Relaxed surfaces of Cs2HfTa3F3O9 (P213)

Miller indices refer to the conventional cell with roughly a = 10.7 Å. A slab's termination, or an adsorbate's site, needn't be the most stable one. Unless it was free, the lattice is the bulk crystal's, which may come from another functional.

A (110) slab (16 Cs, 24 F, 8 Hf, 72 O and 24 Ta atoms), relaxed in r2SCAN with the first 74 atoms held:
144
Lattice="10.617 0 0 0 15.0147 0 0 0 32.3924" pbc="T T F"
Ta 1.384 14.793 12.407
Ta 6.693 11.482 12.478
Ta 6.504 3.665 12.612
O 7.913 2.352 12.843
F 0.026 1.39 12.916
O 7.931 5.126 12.86
O 0.003 6.143 12.909
O 10.585 8.897 12.934
O 7.901 9.867 12.881
O 7.994 12.721 12.947
O 10.614 13.604 12.955
Ta 9.233 5.595 14.098
Ta 9.108 9.332 14.186
O 5.928 11.259 14.247
Cs 5.28 0 14.28
Hf 9.188 2.021 14.319
O 9.998 3.826 14.322
F 1.975 7.495 14.294
Cs 5.337 7.467 14.319
O 8.655 7.483 14.298
Cs 2.694 11.205 14.319
O 9.965 11.195 14.341
O 1.962 14.994 14.295
F 8.642 14.989 14.307
O 5.961 3.732 14.385
Cs 2.614 3.754 14.376
Ta 9.421 12.969 14.408
F 0.009 1.378 15.735
O 8.025 5.192 15.713
F 10.591 6.104 15.709
F 10.608 8.923 15.697
O 8.016 9.787 15.723
O 8.012 12.737 15.721
O 0.032 13.629 15.709
O 7.91 2.35 15.793
Hf 6.738 11.261 16.052
Ta 1.509 14.882 16.144
Ta 6.818 3.887 16.249
Hf 1.429 7.507 16.34
O 2.601 1.404 16.599
F 5.318 2.376 16.658
O 5.341 5.139 16.684
O 2.704 6.031 16.672
O 2.707 8.981 16.669
F 5.299 9.846 16.695
F 5.282 12.664 16.683
O 2.716 13.577 16.68
O 0.652 0.022 18.007
Cs 7.923 0 18.017
Ta 4.113 5.8 17.985
Hf 3.879 1.733 18.073
F 3.333 3.779 18.085
O 7.271 3.775 18.098
Cs 10.589 3.754 18.113
O 0.619 7.51 18.146
O 4.656 7.573 18.051
Cs 8.002 7.564 18.073
Cs 0.028 11.301 18.073
O 3.346 11.286 18.094
F 7.284 11.273 18.098
O 4.689 14.942 18.071
Ta 3.799 9.437 18.206
Ta 3.924 13.174 18.295
O 5.306 5.164 19.438
O 2.686 6.048 19.445
O 2.605 1.401 19.549
F 5.335 2.364 19.476
O 2.592 8.901 19.511
O 5.276 9.872 19.459
O 5.311 12.626 19.483
O 2.623 13.643 19.533
Ta 1.196 0.088 19.781
Ta 1.384 7.286 19.914
Ta 6.693 3.975 19.986
F 0.446 14.062 7.547
O 7.803 11.203 7.762
Cs 0.226 11.157 8.468
F 0.007 1.684 8.565
Hf 1.316 0.208 8.868
F 2.573 9.301 8.883
Ta 6.53 11.235 8.99
O 2.82 1.515 9.084
O 5.505 9.68 9.054
O 5.427 12.814 9.066
O 2.7 13.708 9.194
O 4.404 7.171 10.086
O 3.681 3.861 10.195
Hf 3.904 9.176 10.285
F 3.503 11.32 10.436
Ta 4.106 13.379 10.372
O 4.693 0.184 10.525
O 0.359 7.494 10.506
Cs 10.324 3.957 10.648
O 7.443 11.251 10.615
O 0.579 14.95 10.642
Ta 3.765 1.913 10.672
F 7.082 3.94 10.695
Cs 7.952 7.7 10.733
Cs 8.05 14.936 10.803
Ta 3.945 5.578 10.96
O 2.687 8.726 11.793
F 5.328 9.812 11.808
O 5.373 12.685 11.828
O 2.498 1.523 11.927
O 5.195 2.44 11.945
O 2.441 5.928 11.901
O 2.777 13.666 11.923
Ta 1.101 7.615 12.112
O 5.228 5.279 12.234
O 10.537 13.49 20.159
Ta 6.409 11.154 20.28
O 10.504 1.314 20.447
O 7.807 2.23 20.465
O 8.085 5.102 20.47
O 7.75 12.84 20.492
O 0.064 6.083 20.565
F 0.019 8.957 20.584
O 7.995 10.042 20.6
Ta 9.253 13.191 21.433
Cs 2.741 3.833 21.589
Ta 9.074 1.84 21.72
Cs 2.644 11.068 21.66
F 1.774 14.828 21.698
Cs 5.015 14.811 21.744
O 5.887 3.818 21.751
O 2.134 7.517 21.777
O 10.001 3.57 21.867
O 5.667 11.274 21.886
Ta 9.414 5.389 22.021
F 8.812 7.449 21.956
Hf 9.212 9.593 22.107
O 8.989 14.908 22.197
O 9.712 11.598 22.306
O 8.008 5.061 23.198
O 8.129 2.238 23.309
O 0.119 5.954 23.327
O 0.196 9.089 23.338
Ta 1.221 7.534 23.403
Hf 6.624 3.546 23.524
F 7.881 9.467 23.509
F 5.315 2.07 23.827
Cs 5.535 7.612 23.924
O 2.494 7.566 24.631
F 5.754 4.706 24.846

A (100) slab (8 Cs, 12 F, 4 Hf, 36 O and 12 Ta atoms), relaxed in r2SCAN with the first 26 atoms held:
72
Lattice="10.617 0 0 0 10.617 0 0 0 27.0613" pbc="T T F"
O 10.585 0.003 11.569
F 5.282 5.318 11.556
Ta 1.196 9.233 12.022
Ta 9.108 1.196 12.147
Hf 6.738 3.879 12.102
Ta 3.924 6.818 12.335
O 8.016 2.605 12.911
O 2.623 8.025 12.879
F 10.608 1.975 13.504
Cs 0.028 5.337 13.502
O 3.346 5.341 13.528
F 7.284 5.335 13.54
O 0.003 8.655 13.498
F 1.975 10.591 13.521
O 8.655 10.585 13.533
F 5.299 3.333 13.557
O 5.311 7.271 13.563
Cs 5.337 10.589 13.559
O 2.707 2.704 14.15
O 7.931 7.901 14.183
Ta 9.233 9.108 14.727
Ta 3.799 4.113 14.915
Hf 1.429 1.429 14.96
Ta 6.504 6.693 15.04
O 5.276 5.306 15.493
F 10.591 10.608 15.506
Cs 4.427 4.141 7.13
F 9.928 3.697 7.926
F 4.684 9.338 7.908
O 5.304 1.658 8.278
O 2.174 4.953 8.573
O 2.448 7.764 8.875
O 7.803 2.71 9.046
Ta 6.441 1.539 9.634
Hf 3.786 9.014 9.604
Ta 9.289 3.873 9.712
Ta 1.579 6.244 9.657
O 10.384 5.451 9.887
F 5.467 10.406 10.253
O 7.908 0.627 10.842
O 7.935 4.721 10.765
O 4.67 7.789 10.832
Cs 2.55 2.565 10.93
O 5.687 2.613 10.946
O 10.011 2.675 10.896
O 0.645 7.899 10.902
O 2.61 9.999 10.852
Cs 8.041 7.927 11.038
O 2.59 5.831 11.146
O 7.899 10.095 15.915
Cs 2.733 7.998 16.023
O 0.378 2.695 16.115
Cs 7.859 2.743 16.131
O 4.702 2.633 16.166
O 2.6 4.682 16.22
O 7.918 5.926 16.209
O 5.953 8.026 16.159
O 9.979 8.136 16.229
O 2.626 0.588 16.296
F 0.159 5.519 16.808
O 5.075 10.474 17.174
Ta 3.98 1.436 17.349
Ta 1.132 3.769 17.427
Ta 6.887 9.681 17.405
Hf 9.095 6.911 17.458
O 2.495 2.598 18.015
O 7.756 8.161 18.187
O 7.482 0.355 18.488
O 10.612 3.65 18.783
F 4.619 1.612 19.135
F 9.992 6.588 19.153
Cs 9.736 1.167 19.932

A (111) slab (16 Cs, 24 F, 8 Hf, 72 O and 24 Ta atoms), relaxed in r2SCAN with the first 48 atoms held:
144
Lattice="15.0147 0 0 7.5073 13.0031 0 0 0 28.6795" pbc="T T F"
Ta 5.683 3.179 12.227
Ta 9.42 3.332 12.227
Ta 7.419 6.492 12.227
Hf 3.754 0.167 12.382
Hf 12.994 3.167 12.382
Ta 15.236 6.569 12.444
Ta 13.085 9.527 12.444
Hf 5.775 9.669 12.382
Ta 16.722 9.91 12.444
Ta 11.128 0.118 12.589
Ta 2.046 3.307 12.589
Ta 9.348 9.578 12.589
O 12.665 1.273 12.847
O 2.277 1.399 12.847
O 9.823 1.413 12.848
O 3.82 3.79 12.848
O 8.879 7.8 12.848
O 13.621 7.788 12.813
O 16.474 7.902 12.813
O 7.58 10.332 12.847
O 14.949 10.316 12.813
O 5.228 1.4 12.851
O 11.188 3.827 12.851
O 6.106 7.776 12.851
F 6.092 3.531 14.327
F 8.911 3.51 14.327
F 7.519 5.962 14.327
O 15.036 5.951 14.32
O 12.65 10.01 14.32
O 17.358 10.046 14.32
F 13.637 3.525 14.368
O 16.4 3.559 14.36
O 9.896 10.024 14.36
F 20.158 10.047 14.368
F 11.249 12.434 14.368
O 18.747 12.424 14.36
Cs 0 0 14.671
Cs 7.451 0.032 14.762
Cs 11.261 6.437 14.762
Cs 3.81 6.534 14.762
Ta 15.148 4.513 15.568
Ta 11.349 10.631 15.568
Ta 18.547 10.862 15.568
Hf 7.507 4.334 15.682
Cs 15.015 8.669 16.223
Cs 11.261 2.121 16.288
Cs 3.714 2.19 16.288
Cs 7.547 8.692 16.288
F 10.169 2.3 8.039
F 4.415 3.047 8.039
F 7.938 7.656 8.039
O 12.676 1.218 8.348
O 2.224 1.417 8.348
F 16.478 7.749 8.349
F 13.487 7.861 8.349
O 7.622 10.369 8.348
F 15.079 10.396 8.349
Cs 7.507 4.334 8.859
Cs 15.095 4.409 8.953
Cs 11.286 10.729 8.953
Cs 18.664 10.868 8.953
Ta 11.468 1.935 9.435
Ta 3.449 2.104 9.435
Hf 15.015 8.669 9.404
Ta 7.605 8.964 9.435
Cs 0 0 9.743
O 3.883 0.505 10.398
O 12.635 3.111 10.398
O 6.003 9.387 10.398
O 11.126 0.473 10.544
O 5.214 2.923 10.477
O 2.354 3.131 10.544
O 9.876 3.054 10.477
Cs 11.444 6.593 10.489
Cs 18.597 6.614 10.489
O 7.432 7.026 10.477
O 9.042 9.399 10.544
Cs 15.002 12.799 10.489
O 14.998 6.973 10.597
O 13.555 9.531 10.597
O 16.492 9.502 10.597
F 15.039 2.742 11.995
F 9.87 11.611 11.995
F 20.135 11.653 11.995
O 7.539 2.738 12.094
O 6.109 5.105 12.094
O 16.424 5.11 12.091
O 8.874 5.16 12.094
F 13.619 5.153 12.082
O 11.228 9.228 12.091
F 18.757 9.218 12.082
F 12.667 11.635 12.082
O 17.392 11.669 12.091
O 14.977 2.655 16.52
O 20.242 11.643 16.52
O 9.825 11.708 16.52
O 13.532 5.105 16.58
O 18.842 9.166 16.58
O 12.67 11.735 16.58
O 7.5 2.612 16.687
O 6.019 5.202 16.687
O 9.003 5.189 16.687
O 16.422 5.152 16.677
O 11.265 9.208 16.677
O 17.356 11.646 16.677
F 17.469 7.198 18.213
F 12.514 7.279 18.213
F 15.062 11.529 18.213
O 8.942 0.868 18.299
Ta 14.962 2.197 18.302
O 3.788 4.826 18.299
O 9.792 7.31 18.299
Ta 20.646 11.859 18.302
Ta 9.436 11.95 18.302
O 13.67 0.747 18.374
O 1.32 0.791 18.374
O 7.533 11.464 18.374
Ta 7.761 2.252 18.502
Ta 5.578 5.156 18.502
Hf 13.303 5.333 18.489
Ta 9.184 5.595 18.502
Hf 18.759 8.854 18.489
Hf 12.982 11.819 18.489
F 6.327 0.823 18.91
O 13.592 3.44 18.914
F 11.139 5.068 18.91
F 5.056 7.112 18.91
O 20.254 10.051 18.914
O 11.198 12.515 18.914
O 16.301 3.425 19.024
O 6.168 3.474 19.008
O 8.922 3.604 19.008
Ta 16.849 5.259 18.962
O 7.432 5.924 19.008
O 15.03 5.977 18.995
Ta 11.144 8.785 18.962
O 12.676 10.001 18.995
O 17.338 10.028 18.995
O 9.831 10.177 19.024
Ta 17.051 11.962 18.962
O 18.913 12.404 19.024
O 17.42 5.629 20.555
O 11.179 8.106 20.555
O 16.445 12.272 20.555
